Relaxed surfaces of NiCo2Ge3 (Pnma)

Miller indices refer to the conventional cell with roughly a = 15.9 Å, b = 3.3 Å, c = 6.0 Å. A slab's termination, or an adsorbate's site, needn't be the most stable one. Unless it was free, the lattice is the bulk crystal's, which may come from another functional.

A (011) slab (24 Co, 36 Ge and 12 Ni atoms), relaxed in RPBE:
72
Lattice="6.9749 0 0 0 16.0221 0 0 0 21.8781" pbc="T T F"
Ge 4.564 3.681 7.235
Ge 1.076 4.33 7.235
Ge 4.572 9.079 7.17
Ge 1.095 9.789 7.231
Ge 4.582 14.244 7.231
Ge 1.085 14.954 7.17
Co 2.552 2.651 7.865
Co 6.04 5.36 7.865
Ni 2.543 8.026 7.9
Co 6.041 10.699 7.926
Co 2.554 13.334 7.926
Ni 6.031 16.007 7.9
Co 6.562 2.723 8.093
Co 3.075 5.288 8.093
Ni 6.574 8.092 8.076
Co 3.109 10.635 8.137
Co 6.596 13.398 8.137
Ni 3.086 15.941 8.076
Ge 1.079 1.085 8.822
Ge 4.566 6.926 8.822
Ge 4.556 1.593 8.856
Ge 1.069 6.418 8.856
Ge 1.103 11.763 8.979
Ge 4.591 12.271 8.979
Ge 2.886 3.73 9.939
Ge 6.373 4.281 9.939
Ge 2.867 9.149 10
Ge 6.384 9.67 10.019
Ge 2.896 14.363 10.019
Ge 6.355 14.884 10
Co 0.9 2.638 10.747
Co 4.387 5.373 10.747
Ni 4.397 0.016 10.871
Ni 0.91 7.995 10.871
Co 4.386 10.682 10.887
Co 0.898 13.352 10.887
Co 4.855 2.671 10.992
Co 1.367 5.34 10.992
Ni 4.843 8.027 11.007
Ni 1.355 16.006 11.007
Co 1.365 10.649 11.132
Co 4.853 13.384 11.132
Ge 6.373 1.138 11.878
Ge 2.857 1.659 11.859
Ge 6.344 6.352 11.859
Ge 2.885 6.873 11.878
Ge 6.355 11.741 11.939
Ge 2.867 12.293 11.939
Ge 1.162 3.752 12.899
Ge 4.65 4.26 12.899
Ge 4.684 9.604 13.022
Ge 1.197 14.429 13.022
Ge 1.187 9.096 13.056
Ge 4.674 14.938 13.056
Co 6.131 2.624 13.741
Co 2.644 5.387 13.741
Ni 2.667 0.081 13.802
Ni 6.154 7.93 13.802
Co 2.678 10.734 13.785
Co 6.166 13.299 13.785
Ni 6.697 0.015 13.979
Co 3.199 2.688 13.952
Co 6.686 5.323 13.952
Ni 3.21 7.996 13.979
Co 6.688 10.662 14.013
Co 3.201 13.372 14.013
Ge 1.171 1.778 14.647
Ge 4.658 6.233 14.647
Ge 4.677 11.692 14.643
Ge 1.189 12.342 14.643
Ge 4.668 1.068 14.708
Ge 1.181 6.943 14.708

A (011) slab with H added as an adsorbate (24 Co, 36 Ge, 1 H and 12 Ni atoms), relaxed in RPBE with the first 36 atoms held:
73
Lattice="6.9749 0 0 0 16.0221 0 0 0 21.8781" pbc="T T F"
Ge 4.572 9.079 5.92
Ge 1.085 14.954 5.92
Ge 4.564 3.681 5.985
Ge 1.076 4.33 5.985
Ge 1.095 9.789 5.981
Ge 4.582 14.244 5.981
Co 2.552 2.651 6.615
Co 6.04 5.36 6.615
Ni 2.543 8.026 6.65
Ni 6.031 16.007 6.65
Co 6.041 10.699 6.676
Co 2.554 13.334 6.676
Co 6.562 2.723 6.843
Co 3.075 5.288 6.843
Ni 6.574 8.092 6.826
Ni 3.086 15.941 6.826
Co 3.109 10.635 6.887
Co 6.596 13.398 6.887
Ge 1.079 1.085 7.572
Ge 4.556 1.593 7.606
Ge 1.069 6.418 7.606
Ge 4.566 6.926 7.572
Ge 1.103 11.763 7.729
Ge 4.591 12.271 7.729
Ge 2.886 3.73 8.689
Ge 6.373 4.281 8.689
Ge 2.867 9.149 8.75
Ge 6.355 14.884 8.75
Ge 6.384 9.67 8.769
Ge 2.896 14.363 8.769
Co 0.9 2.638 9.497
Co 4.387 5.373 9.497
Ni 4.397 0.016 9.621
Ni 0.91 7.995 9.621
Co 4.386 10.682 9.637
Co 0.898 13.352 9.637
Co 1.364 5.341 9.748
Co 4.856 2.672 9.755
Ni 4.847 8.02 9.761
Ni 1.353 16.009 9.762
Co 1.364 10.647 9.883
Co 4.854 13.385 9.882
Ge 6.377 1.153 10.647
Ge 2.857 1.647 10.608
Ge 6.344 6.338 10.622
Ge 2.888 6.871 10.634
Ge 6.354 11.738 10.688
Ge 2.867 12.291 10.686
Ge 1.186 3.751 11.63
Ge 4.632 4.266 11.63
Ge 1.192 9.085 11.809
Ge 4.691 9.591 11.773
Ge 1.2 14.434 11.772
Ge 4.688 14.941 11.804
Co 2.653 5.384 12.5
Ni 6.158 7.898 12.533
Co 2.684 10.729 12.531
Co 6.171 13.299 12.535
Ni 2.683 0.075 12.551
Co 6.161 2.696 12.611
Ni 6.711 0.038 12.731
Co 3.195 2.692 12.692
Ni 3.203 7.993 12.732
Co 6.671 5.287 12.778
Co 6.697 10.655 12.759
Co 3.21 13.371 12.758
Ge 4.676 1.078 13.45
Ge 1.201 1.758 13.419
Ge 4.649 6.244 13.425
Ge 4.683 11.687 13.386
Ge 1.197 12.338 13.386
Ge 1.177 6.927 13.477
H 6.373 3.926 13.676

A (011) slab with H added as an adsorbate (24 Co, 36 Ge, 1 H and 12 Ni atoms), relaxed in RPBE with the first 36 atoms held:
73
Lattice="6.9749 0 0 0 16.0221 0 0 0 21.8781" pbc="T T F"
Ge 4.572 9.079 5.92
Ge 1.085 14.954 5.92
Ge 4.564 3.681 5.985
Ge 1.076 4.33 5.985
Ge 1.095 9.789 5.981
Ge 4.582 14.244 5.981
Co 2.552 2.651 6.615
Co 6.04 5.36 6.615
Ni 2.543 8.026 6.65
Ni 6.031 16.007 6.65
Co 6.041 10.699 6.676
Co 2.554 13.334 6.676
Co 6.562 2.723 6.843
Co 3.075 5.288 6.843
Ni 6.574 8.092 6.826
Ni 3.086 15.941 6.826
Co 3.109 10.635 6.887
Co 6.596 13.398 6.887
Ge 1.079 1.085 7.572
Ge 4.556 1.593 7.606
Ge 1.069 6.418 7.606
Ge 4.566 6.926 7.572
Ge 1.103 11.763 7.729
Ge 4.591 12.271 7.729
Ge 2.886 3.73 8.689
Ge 6.373 4.281 8.689
Ge 2.867 9.149 8.75
Ge 6.355 14.884 8.75
Ge 6.384 9.67 8.769
Ge 2.896 14.363 8.769
Co 0.9 2.638 9.497
Co 4.387 5.373 9.497
Ni 4.397 0.016 9.621
Ni 0.91 7.995 9.621
Co 4.386 10.682 9.637
Co 0.898 13.352 9.637
Co 4.863 2.66 9.748
Co 1.366 5.339 9.745
Ni 4.844 8.03 9.762
Ni 1.359 16.008 9.753
Co 1.368 10.653 9.881
Co 4.859 13.386 9.899
Ge 2.857 1.662 10.61
Ge 6.343 6.35 10.607
Ge 2.886 6.873 10.627
Ge 6.381 1.118 10.652
Ge 6.36 11.75 10.692
Ge 2.869 12.283 10.691
Ge 1.16 3.74 11.655
Ge 4.657 4.246 11.653
Ge 1.226 14.444 11.734
Ge 1.192 9.107 11.812
Ge 4.694 9.616 11.778
Ge 4.652 14.947 11.774
Co 6.13 2.591 12.497
Co 2.647 5.383 12.487
Ni 6.157 7.934 12.545
Ni 2.677 0.085 12.562
Co 2.694 10.739 12.55
Co 3.186 2.687 12.707
Co 6.694 5.32 12.698
Ni 3.219 7.998 12.726
Co 6.195 13.399 12.658
Co 6.706 10.699 12.759
Co 3.204 13.383 12.756
Ni 6.665 15.987 12.846
Ge 1.166 1.762 13.414
Ge 4.663 6.231 13.386
Ge 1.188 6.944 13.448
Ge 4.693 11.716 13.393
Ge 1.213 12.35 13.406
Ge 4.647 1.088 13.493
H 6.444 14.565 13.745

A (011) slab with H added as an adsorbate (24 Co, 36 Ge, 1 H and 12 Ni atoms), relaxed in RPBE with the first 36 atoms held:
73
Lattice="6.9749 0 0 0 16.0221 0 0 0 21.8781" pbc="T T F"
Ge 4.572 9.079 5.92
Ge 1.085 14.954 5.92
Ge 4.564 3.681 5.985
Ge 1.076 4.33 5.985
Ge 1.095 9.789 5.981
Ge 4.582 14.244 5.981
Co 2.552 2.651 6.615
Co 6.04 5.36 6.615
Ni 2.543 8.026 6.65
Ni 6.031 16.007 6.65
Co 6.041 10.699 6.676
Co 2.554 13.334 6.676
Co 6.562 2.723 6.843
Co 3.075 5.288 6.843
Ni 6.574 8.092 6.826
Ni 3.086 15.941 6.826
Co 3.109 10.635 6.887
Co 6.596 13.398 6.887
Ge 1.079 1.085 7.572
Ge 4.556 1.593 7.606
Ge 1.069 6.418 7.606
Ge 4.566 6.926 7.572
Ge 1.103 11.763 7.729
Ge 4.591 12.271 7.729
Ge 2.886 3.73 8.689
Ge 6.373 4.281 8.689
Ge 2.867 9.149 8.75
Ge 6.355 14.884 8.75
Ge 6.384 9.67 8.769
Ge 2.896 14.363 8.769
Co 0.9 2.638 9.497
Co 4.387 5.373 9.497
Ni 4.397 0.016 9.621
Ni 0.91 7.995 9.621
Co 4.386 10.682 9.637
Co 0.898 13.352 9.637
Co 1.369 5.334 9.727
Co 4.851 2.677 9.751
Ni 4.845 8.022 9.762
Ni 1.358 16.005 9.756
Co 1.36 10.641 9.896
Co 4.854 13.386 9.881
Ge 6.373 1.138 10.619
Ge 2.856 1.661 10.603
Ge 6.348 6.343 10.594
Ge 2.886 6.862 10.609
Ge 6.354 11.742 10.682
Ge 2.865 12.293 10.677
Ge 1.184 3.772 11.651
Ge 4.662 4.288 11.67
Ge 4.711 9.603 11.763
Ge 1.211 14.432 11.772
Ge 4.688 14.941 11.807
Ge 1.207 9.046 11.85
Ni 2.68 0.084 12.549
Co 6.147 2.631 12.47
Co 2.654 5.414 12.499
Ni 6.161 7.91 12.498
Co 2.695 10.728 12.508
Co 6.18 13.299 12.53
Ni 6.711 0.022 12.721
Co 3.216 2.691 12.687
Co 6.706 5.331 12.687
Ni 3.245 7.988 12.67
Co 6.714 10.659 12.742
Co 3.22 13.366 12.751
Ge 4.684 1.076 13.45
Ge 1.184 1.785 13.38
Ge 4.676 6.242 13.423
Ge 4.696 11.684 13.38
Ge 1.21 12.335 13.376
Ge 1.192 6.932 13.608
H 1.231 7.445 15.089

A (011) slab with Cl added as an adsorbate (1 Cl, 24 Co, 36 Ge and 12 Ni atoms), relaxed in RPBE with the first 36 atoms held:
73
Lattice="6.9749 0 0 0 16.0221 0 0 0 21.8781" pbc="T T F"
Ge 4.572 9.079 5.92
Ge 1.085 14.954 5.92
Ge 4.564 3.681 5.985
Ge 1.076 4.33 5.985
Ge 1.095 9.789 5.981
Ge 4.582 14.244 5.981
Co 2.552 2.651 6.615
Co 6.04 5.36 6.615
Ni 2.543 8.026 6.65
Ni 6.031 16.007 6.65
Co 6.041 10.699 6.676
Co 2.554 13.334 6.676
Co 6.562 2.723 6.843
Co 3.075 5.288 6.843
Ni 6.574 8.092 6.826
Ni 3.086 15.941 6.826
Co 3.109 10.635 6.887
Co 6.596 13.398 6.887
Ge 1.079 1.085 7.572
Ge 4.556 1.593 7.606
Ge 1.069 6.418 7.606
Ge 4.566 6.926 7.572
Ge 1.103 11.763 7.729
Ge 4.591 12.271 7.729
Ge 2.886 3.73 8.689
Ge 6.373 4.281 8.689
Ge 2.867 9.149 8.75
Ge 6.355 14.884 8.75
Ge 6.384 9.67 8.769
Ge 2.896 14.363 8.769
Co 0.9 2.638 9.497
Co 4.387 5.373 9.497
Ni 4.397 0.016 9.621
Ni 0.91 7.995 9.621
Co 4.386 10.682 9.637
Co 0.898 13.352 9.637
Co 4.853 2.674 9.746
Co 1.369 5.337 9.735
Ni 4.848 8.025 9.756
Ni 1.359 16.005 9.756
Co 1.362 10.645 9.89
Co 4.855 13.387 9.881
Ge 6.374 1.136 10.619
Ge 2.857 1.66 10.605
Ge 6.346 6.347 10.594
Ge 2.888 6.872 10.611
Ge 6.354 11.742 10.682
Ge 2.865 12.296 10.676
Ge 1.187 3.764 11.65
Ge 4.665 4.27 11.66
Ge 1.208 9.068 11.828
Ge 4.712 9.596 11.768
Ge 1.214 14.432 11.772
Ge 4.692 14.94 11.806
Co 6.151 2.625 12.474
Co 2.67 5.404 12.484
Ni 6.178 7.913 12.52
Co 2.7 10.733 12.503
Co 6.185 13.3 12.529
Ni 2.685 0.082 12.55
Ni 6.713 0.019 12.723
Co 3.216 2.686 12.693
Co 6.696 5.321 12.68
Ni 3.227 7.99 12.691
Co 6.714 10.662 12.745
Co 3.222 13.367 12.751
Ge 1.187 1.779 13.383
Ge 4.676 6.241 13.401
Ge 4.698 11.687 13.378
Ge 1.213 12.337 13.379
Ge 4.687 1.074 13.453
Ge 1.194 6.909 13.565
Cl 1.26 7.422 15.743

A (011) slab with Cl added as an adsorbate (1 Cl, 24 Co, 36 Ge and 12 Ni atoms), relaxed in RPBE with the first 36 atoms held:
73
Lattice="6.9749 0 0 0 16.0221 0 0 0 21.8781" pbc="T T F"
Ge 4.572 9.079 5.92
Ge 1.085 14.954 5.92
Ge 4.564 3.681 5.985
Ge 1.076 4.33 5.985
Ge 1.095 9.789 5.981
Ge 4.582 14.244 5.981
Co 2.552 2.651 6.615
Co 6.04 5.36 6.615
Ni 2.543 8.026 6.65
Ni 6.031 16.007 6.65
Co 6.041 10.699 6.676
Co 2.554 13.334 6.676
Co 6.562 2.723 6.843
Co 3.075 5.288 6.843
Ni 6.574 8.092 6.826
Ni 3.086 15.941 6.826
Co 3.109 10.635 6.887
Co 6.596 13.398 6.887
Ge 1.079 1.085 7.572
Ge 4.556 1.593 7.606
Ge 1.069 6.418 7.606
Ge 4.566 6.926 7.572
Ge 1.103 11.763 7.729
Ge 4.591 12.271 7.729
Ge 2.886 3.73 8.689
Ge 6.373 4.281 8.689
Ge 2.867 9.149 8.75
Ge 6.355 14.884 8.75
Ge 6.384 9.67 8.769
Ge 2.896 14.363 8.769
Co 0.9 2.638 9.497
Co 4.387 5.373 9.497
Ni 4.397 0.016 9.621
Ni 0.91 7.995 9.621
Co 4.386 10.682 9.637
Co 0.898 13.352 9.637
Co 4.873 2.678 9.717
Ni 1.379 0.001 9.773
Co 1.369 5.335 9.762
Ni 4.827 8.022 9.776
Co 1.365 10.652 9.879
Co 4.85 13.378 9.875
Ge 6.373 1.129 10.61
Ge 6.342 6.362 10.61
Ge 2.882 1.703 10.676
Ge 2.879 6.851 10.681
Ge 6.352 11.743 10.692
Ge 2.865 12.295 10.698
Ge 1.106 3.738 11.629
Ge 4.604 4.221 11.625
Ge 1.183 9.108 11.791
Ge 4.652 9.617 11.768
Ge 1.175 14.421 11.766
Ge 4.633 14.922 11.791
Ni 2.632 0.086 12.535
Co 6.108 2.608 12.467
Ni 6.148 7.966 12.523
Co 6.139 13.299 12.54
Co 2.596 5.334 12.59
Co 2.656 10.743 12.552
Co 6.649 5.325 12.699
Ni 6.636 16.004 12.707
Ni 3.179 8.004 12.756
Co 6.67 10.663 12.766
Co 3.177 13.37 12.782
Co 3.119 2.709 12.907
Ge 4.669 6.304 13.344
Ge 1.086 1.699 13.387
Ge 4.658 11.693 13.405
Ge 1.162 12.346 13.405
Ge 4.629 1.047 13.462
Ge 1.132 6.987 13.477
Cl 2.991 4.16 14.665
